Relaxed surfaces of RhBi25Li2Mg24Na26 (P2)

Miller indices refer to the conventional cell with roughly a = 16.8 Å, b = 7.8 Å, c = 16.8 Å, beta = 90.1°. A slab's termination, or an adsorbate's site, needn't be the most stable one. Unless it was free, the lattice is the bulk crystal's, which may come from another functional.

A (010) slab (25 Bi, 2 Li, 24 Mg, 26 Na and 1 Rh atoms, net moment 0.2 μB), relaxed in RPBE with the first 26 atoms held:
78
Lattice="17.1502 0 0 -0.023 17.154 0 0 0 20.49" pbc="T T F"
Mg 8.575 0 10.237
Mg 5.203 0.657 10.208
Mg 12.626 2.612 10.233
Mg 2.601 4.546 10.225
Mg 16.475 5.188 10.234
Mg 0.652 11.966 10.234
Mg 14.526 12.608 10.225
Mg 4.501 14.542 10.233
Mg 11.924 16.497 10.208
Mg 1.736 1.156 10.312
Li 15.896 1.881 10.307
Mg 9.253 3.281 10.255
Mg 5.911 3.93 10.26
Mg 13.21 5.917 10.281
Mg 9.894 6.587 10.27
Mg 6.58 7.247 10.273
Mg 3.272 7.901 10.257
Mg -0.011 8.577 10.258
Mg 13.855 9.253 10.257
Mg 10.547 9.907 10.273
Mg 7.233 10.567 10.27
Mg 3.917 11.237 10.281
Mg 11.216 13.224 10.26
Mg 7.874 13.873 10.255
Li 1.232 15.273 10.307
Mg 15.392 15.998 10.312
Na 10.614 1.306 7.607
Na 3.867 2.581 7.603
Na 14.575 3.87 7.639
Na 7.917 5.268 7.63
Na 1.298 6.544 7.616
Na 11.878 7.914 7.637
Na 5.249 9.24 7.637
Na 15.829 10.61 7.616
Na 9.211 11.886 7.63
Na 2.553 13.284 7.639
Na 13.26 14.573 7.603
Na 6.514 15.848 7.607
Na 0 0 7.668
Bi 13.873 0.652 8.317
Bi 7.254 1.988 8.334
Bi 0.657 3.279 8.323
Bi 15.158 7.252 8.347
Bi 1.969 9.902 8.347
Bi 16.47 13.875 8.323
Bi 9.873 15.166 8.334
Bi 3.254 16.502 8.317
Bi 11.228 4.621 8.352
Bi 4.617 5.923 8.351
Bi 8.564 8.577 8.359
Bi 12.511 11.231 8.351
Bi 5.899 12.533 8.352
Rh 0 0 11.876
Bi 10.586 1.302 12.151
Bi 3.888 2.588 12.183
Bi 14.514 3.949 12.212
Bi 7.902 5.253 12.186
Bi 1.3 6.564 12.161
Bi 11.868 7.923 12.186
Bi 5.259 9.231 12.186
Bi 15.827 10.591 12.161
Bi 9.225 11.901 12.186
Bi 2.613 13.205 12.212
Bi 13.239 14.566 12.183
Bi 6.541 15.852 12.151
Na 14.083 0.677 12.771
Na 0.55 3.091 12.77
Na 16.577 14.063 12.77
Na 3.044 16.477 12.771
Na 7.228 1.95 12.883
Na 11.255 4.584 12.908
Na 4.569 5.891 12.894
Na 15.177 7.23 12.903
Na 8.564 8.577 12.902
Na 1.95 9.924 12.903
Na 12.558 11.263 12.894
Na 5.873 12.57 12.908
Na 9.899 15.204 12.883

A (010) slab with C added as an adsorbate (25 Bi, 1 C, 2 Li, 24 Mg, 26 Na and 1 Rh atoms), relaxed in RPBE with the first 52 atoms held:
79
Lattice="17.1502 0 0 -0.023 17.154 0 0 0 20.49" pbc="T T F"
Na 11.255 4.584 6.332
Na 4.569 5.89 6.346
Na 15.177 7.23 6.336
Na 8.564 8.577 6.339
Na 1.95 9.924 6.336
Na 12.558 11.264 6.346
Na 5.873 12.57 6.332
Na 7.228 1.95 6.357
Na 9.899 15.204 6.357
Na 14.083 0.677 6.469
Na 0.55 3.091 6.47
Na 16.577 14.063 6.47
Na 3.044 16.477 6.469
Bi 14.514 3.949 7.028
Bi 2.613 13.205 7.028
Bi 10.586 1.302 7.089
Bi 3.888 2.588 7.057
Bi 7.902 5.253 7.054
Bi 1.3 6.564 7.08
Bi 11.868 7.923 7.055
Bi 5.259 9.231 7.055
Bi 15.827 10.59 7.08
Bi 9.226 11.901 7.054
Bi 13.239 14.566 7.057
Bi 6.541 15.852 7.089
Rh 0 0 7.365
Mg 1.736 1.156 8.928
Li 15.896 1.881 8.933
Li 1.232 15.273 8.933
Mg 15.392 15.998 8.928
Mg 8.575 0 9.003
Mg 5.203 0.657 9.032
Mg 12.626 2.612 9.007
Mg 9.253 3.281 8.985
Mg 5.911 3.93 8.98
Mg 2.601 4.546 9.015
Mg 16.475 5.188 9.006
Mg 13.21 5.917 8.959
Mg 9.894 6.587 8.97
Mg 6.58 7.247 8.967
Mg 3.272 7.901 8.983
Mg -0.011 8.577 8.982
Mg 13.855 9.253 8.983
Mg 10.547 9.907 8.967
Mg 7.233 10.567 8.97
Mg 3.917 11.237 8.959
Mg 0.652 11.966 9.006
Mg 14.526 12.608 9.015
Mg 11.216 13.224 8.98
Mg 7.874 13.873 8.985
Mg 4.501 14.542 9.007
Mg 11.924 16.497 9.032
C 0 0 9.14
Bi 13.87 0.658 10.924
Bi 7.243 1.985 10.912
Bi 0.656 3.284 10.918
Bi 11.225 4.618 10.892
Bi 4.612 5.923 10.894
Bi 15.159 7.243 10.897
Bi 8.564 8.577 10.883
Bi 1.969 9.911 10.897
Bi 12.515 11.231 10.894
Bi 5.902 12.536 10.892
Bi 16.472 13.87 10.916
Bi 9.885 15.169 10.912
Bi 3.257 16.497 10.923
Na 10.576 1.315 11.624
Na 3.872 2.583 11.629
Na 14.568 3.882 11.594
Na 7.908 5.267 11.61
Na 1.304 6.583 11.616
Na 11.878 7.907 11.602
Na 5.249 9.247 11.602
Na 15.823 10.572 11.616
Na 9.219 11.887 11.61
Na 2.559 13.272 11.594
Na 13.255 14.571 11.628
Na 6.551 15.839 11.625
Na 0.001 -0.001 11.672

A (010) slab with C added as an adsorbate (25 Bi, 1 C, 2 Li, 24 Mg, 26 Na and 1 Rh atoms), relaxed in RPBE with the first 52 atoms held:
79
Lattice="17.1502 0 0 -0.023 17.154 0 0 0 20.49" pbc="T T F"
Na 0 0 6.418
Na 10.614 1.306 6.357
Na 3.868 2.581 6.353
Na 14.575 3.869 6.389
Na 7.917 5.267 6.381
Na 1.298 6.544 6.366
Na 11.878 7.914 6.387
Na 5.249 9.24 6.387
Na 15.829 10.61 6.366
Na 9.211 11.887 6.381
Na 2.553 13.285 6.389
Na 13.26 14.573 6.353
Na 6.514 15.848 6.357
Bi 13.873 0.652 7.067
Bi 7.254 1.987 7.084
Bi 0.657 3.279 7.073
Bi 11.228 4.621 7.102
Bi 4.617 5.923 7.101
Bi 15.158 7.252 7.097
Bi 8.564 8.577 7.109
Bi 1.969 9.902 7.097
Bi 12.511 11.231 7.101
Bi 5.899 12.533 7.102
Bi 16.47 13.875 7.073
Bi 9.873 15.167 7.084
Bi 3.254 16.502 7.067
Mg 8.575 0 8.987
Mg 5.203 0.657 8.958
Mg 12.626 2.612 8.983
Mg 9.253 3.281 9.005
Mg 5.911 3.93 9.01
Mg 2.601 4.546 8.975
Mg 16.475 5.188 8.984
Mg 13.21 5.917 9.031
Mg 9.894 6.587 9.02
Mg 6.58 7.247 9.023
Mg 3.272 7.901 9.007
Mg -0.011 8.577 9.008
Mg 13.855 9.253 9.007
Mg 10.547 9.907 9.023
Mg 7.233 10.567 9.02
Mg 3.917 11.237 9.031
Mg 0.652 11.966 8.984
Mg 14.526 12.608 8.975
Mg 11.216 13.224 9.01
Mg 7.874 13.873 9.005
Mg 4.501 14.542 8.983
Mg 11.924 16.497 8.958
Mg 1.736 1.156 9.062
Li 15.896 1.881 9.057
Li 1.232 15.273 9.057
Mg 15.392 15.998 9.062
Rh 17.122 0.043 10.791
Bi 10.571 1.311 10.896
Bi 3.91 2.6 10.929
Bi 7.888 5.263 10.941
Bi 1.309 6.581 10.905
Bi 11.884 7.882 10.948
Bi 5.253 9.258 10.947
Bi 15.816 10.569 10.91
Bi 9.239 11.891 10.941
Bi 2.562 13.273 10.945
Bi 13.216 14.556 10.93
Bi 6.561 15.842 10.899
Bi 14.577 3.862 10.981
C 0.817 15.896 11.492
Na 13.853 0.638 11.624
Na 7.245 1.942 11.625
Na 0.679 3.286 11.625
Na 4.562 5.904 11.642
Na 1.931 9.926 11.64
Na 12.561 11.243 11.64
Na 5.877 12.59 11.647
Na 9.888 15.214 11.629
Na 11.254 4.553 11.655
Na 15.205 7.223 11.651
Na 8.567 8.574 11.656
Na 16.419 13.821 11.705
Na 3.329 16.524 11.704
